Relaxed crystal structures

YB2C2 (P4/mbm), relaxed in PBEsol:
{"group": "P4/mbm", "cell": {"a": 5.329, "c": 3.506}, "sites": [["Y", "2a", 0, 0, 0], ["B", "4h", 0.1361, 0.6361, 0.5], ["C", "4h", 0.3377, 0.8377, 0.5]]}

YWC2 (Pnma), relaxed in PBEsol:
{"group": "Pnma", "cell": {"a": 5.676, "b": 3.35, "c": 10.695}, "sites": [["Y", "4c", 0.0854, 0.25, 0.1371], ["W", "4c", 0.4045, 0.25, 0.8901], ["C", "4c", 0.1607, 0.25, 0.7522], ["C", "4c", 0.2232, 0.25, 0.4846]]}
